Relaxed structures from a DFT study of HBr adsorbed on Si/Ti-terminated C54-TiSi2(131) (axes a < b < c)

They can include metastable forms and reference structures, such as a clean host or a free molecule. Learned potentials proposed many of the starting structures, and made any amorphous part.

A slab (BrHSi48Ti24), relaxed in rev-vdW-DF2 with the first 36 atoms held:
74
Lattice="11.2998 0 0 -0.3276 9.7828 0 0 0 22.5" pbc="T T F"
Ti 2.534 0.134 6.02
Si -0.004 1.211 6
Si 8.731 2.317 6.04
Ti 6.192 3.394 6.02
Si 3.653 4.472 6
Si 1.088 5.578 6.04
Ti 9.849 6.655 6.02
Si 7.311 7.733 6
Si 4.746 8.839 6.04
Si 6.667 0.95 6.576
Si 4.103 2.057 6.615
Ti 1.564 3.134 6.596
Si 10.325 4.211 6.576
Si 7.76 5.317 6.615
Ti 5.221 6.395 6.596
Si 2.682 7.472 6.576
Si 0.117 8.578 6.615
Ti 8.879 9.656 6.596
Si 4.083 0.167 8.302
Si 1.518 1.274 8.342
Ti 10.279 2.351 8.322
Si 7.74 3.428 8.302
Si 5.175 4.535 8.342
Ti 2.636 5.612 8.322
Si 0.098 6.689 8.302
Si 8.832 7.796 8.342
Ti 6.294 8.873 8.322
Si 8.189 1.013 8.918
Ti 5.651 2.09 8.898
Si 3.112 3.168 8.878
Si 0.547 4.274 8.918
Ti 9.308 5.351 8.898
Si 6.769 6.428 8.878
Si 4.204 7.535 8.918
Ti 1.666 8.612 8.898
Si 10.427 9.69 8.878
Si 0.509 2.387 10.623
Ti 6.713 4.579 10.649
Si 4.183 5.663 10.62
Si 7.835 8.897 10.624
Si 5.587 0.26 10.681
Ti 3.038 1.335 10.679
Si 9.261 3.519 10.684
Si 1.616 6.777 10.688
Ti 10.361 7.85 10.686
Ti 9.722 1.038 11.222
Si 7.224 2.155 11.177
Si 4.616 3.268 11.245
Ti 2.102 4.296 11.167
Si 10.897 5.396 11.197
Si 3.232 8.672 11.18
Si 0.941 0.002 11.291
Si 8.297 6.479 11.257
Ti 5.749 7.571 11.292
Ti 7.122 0.317 12.861
Si 4.644 1.34 12.925
Ti 10.787 3.534 12.9
Si 8.307 4.591 12.93
Si 5.668 5.659 12.914
Ti 3.156 6.785 12.896
Si 0.706 7.799 12.894
Si 1.954 2.494 12.96
Si 9.271 8.969 12.999
Ti 6.218 3.256 13.447
Si 4.617 8.736 13.438
Ti 2.518 0.025 13.453
Si 11.248 1.029 13.497
Si 8.739 2.124 13.514
Si 3.61 4.294 13.469
Si 1.162 5.305 13.493
Si 7.279 7.564 13.534
Ti 9.909 6.505 13.584
H 6.879 7.58 14.992
Br 9.872 6.564 15.972

A slab (BrHSi48Ti24), relaxed in rev-vdW-DF2 with the first 36 atoms held:
74
Lattice="11.2998 0 0 -0.3276 9.7828 0 0 0 22.5" pbc="T T F"
Ti 2.534 0.134 6.02
Si -0.004 1.211 6
Si 8.731 2.317 6.04
Ti 6.192 3.394 6.02
Si 3.653 4.472 6
Si 1.088 5.578 6.04
Ti 9.849 6.655 6.02
Si 7.311 7.733 6
Si 4.746 8.839 6.04
Si 6.667 0.95 6.576
Si 4.103 2.057 6.615
Ti 1.564 3.134 6.596
Si 10.325 4.211 6.576
Si 7.76 5.317 6.615
Ti 5.221 6.395 6.596
Si 2.682 7.472 6.576
Si 0.117 8.578 6.615
Ti 8.879 9.656 6.596
Si 4.083 0.167 8.302
Si 1.518 1.274 8.342
Ti 10.279 2.351 8.322
Si 7.74 3.428 8.302
Si 5.175 4.535 8.342
Ti 2.636 5.612 8.322
Si 0.098 6.689 8.302
Si 8.832 7.796 8.342
Ti 6.294 8.873 8.322
Si 8.189 1.013 8.918
Ti 5.651 2.09 8.898
Si 3.112 3.168 8.878
Si 0.547 4.274 8.918
Ti 9.308 5.351 8.898
Si 6.769 6.428 8.878
Si 4.204 7.535 8.918
Ti 1.666 8.612 8.898
Si 10.427 9.69 8.878
Si 0.519 2.395 10.626
Si 4.171 5.652 10.617
Si 7.825 8.924 10.646
Si 5.604 0.259 10.696
Ti 3.048 1.33 10.684
Si 9.261 3.513 10.675
Ti 6.701 4.579 10.678
Si 1.61 6.78 10.677
Ti 10.36 7.855 10.678
Ti 9.738 1.044 11.199
Si 7.224 2.127 11.187
Ti 2.086 4.309 11.215
Si 10.88 5.412 11.179
Ti 5.744 7.563 11.214
Si 3.239 8.667 11.179
Si 0.953 0.005 11.275
Si 4.603 3.268 11.271
Si 8.269 6.521 11.254
Si 4.662 1.31 12.899
Ti 10.798 3.555 12.887
Si 8.333 4.575 12.91
Si 5.603 5.724 12.95
Ti 3.135 6.793 12.883
Si 0.694 7.815 12.897
Ti 7.128 0.293 13.007
Si 1.975 2.476 12.97
Si 9.321 9.002 12.957
Ti 2.543 0.013 13.445
Ti 6.204 3.284 13.437
Ti 9.862 6.537 13.443
Si 7.319 7.501 13.404
Si -0.032 1.067 13.484
Si 8.754 2.175 13.453
Si 3.618 4.309 13.499
Si 1.087 5.384 13.523
Si 4.691 8.645 13.479
Br 7.015 0.155 15.89
H 7.83 1.247 16.424

A slab (BrHSi48Ti24), relaxed in rev-vdW-DF2 with the first 36 atoms held:
74
Lattice="11.2998 0 0 -0.3276 9.7828 0 0 0 22.5" pbc="T T F"
Ti 2.534 0.134 6.02
Si -0.004 1.211 6
Si 8.731 2.317 6.04
Ti 6.192 3.394 6.02
Si 3.653 4.472 6
Si 1.088 5.578 6.04
Ti 9.849 6.655 6.02
Si 7.311 7.733 6
Si 4.746 8.839 6.04
Si 6.667 0.95 6.576
Si 4.103 2.057 6.615
Ti 1.564 3.134 6.596
Si 10.325 4.211 6.576
Si 7.76 5.317 6.615
Ti 5.221 6.395 6.596
Si 2.682 7.472 6.576
Si 0.117 8.578 6.615
Ti 8.879 9.656 6.596
Si 4.083 0.167 8.302
Si 1.518 1.274 8.342
Ti 10.279 2.351 8.322
Si 7.74 3.428 8.302
Si 5.175 4.535 8.342
Ti 2.636 5.612 8.322
Si 0.098 6.689 8.302
Si 8.832 7.796 8.342
Ti 6.294 8.873 8.322
Si 8.189 1.013 8.918
Ti 5.651 2.09 8.898
Si 3.112 3.168 8.878
Si 0.547 4.274 8.918
Ti 9.308 5.351 8.898
Si 6.769 6.428 8.878
Si 4.204 7.535 8.918
Ti 1.666 8.612 8.898
Si 10.427 9.69 8.878
Si 0.517 2.389 10.623
Si 4.171 5.648 10.622
Si 7.832 8.918 10.638
Si 5.609 0.258 10.678
Ti 3.063 1.317 10.656
Si 9.253 3.524 10.689
Ti 6.705 4.593 10.674
Si 1.611 6.782 10.697
Ti 10.363 7.856 10.69
Ti 9.735 1.049 11.208
Si 7.231 2.15 11.176
Ti 2.091 4.292 11.196
Si 10.858 5.399 11.178
Ti 5.739 7.562 11.182
Si 3.247 8.662 11.183
Si 0.962 0.004 11.275
Si 4.607 3.264 11.282
Si 8.267 6.526 11.285
Ti 7.137 0.299 12.9
Si 4.692 1.281 12.886
Si 2.016 2.428 12.899
Ti 10.819 3.546 12.908
Si 8.334 4.571 12.901
Ti 3.148 6.804 12.897
Si 0.677 7.855 12.935
Si 5.645 5.736 12.969
Si 9.284 9.015 12.969
Ti 6.214 3.27 13.445
Si 1.113 5.402 13.394
Si 7.216 7.595 13.447
Si -0.019 1.051 13.508
Si 8.749 2.143 13.508
Si 3.636 4.307 13.47
Si 4.774 8.626 13.521
Ti 2.241 9.778 13.45
Ti 9.84 6.576 13.583
H 0.662 4.205 14.38
Br 9.968 6.523 15.966
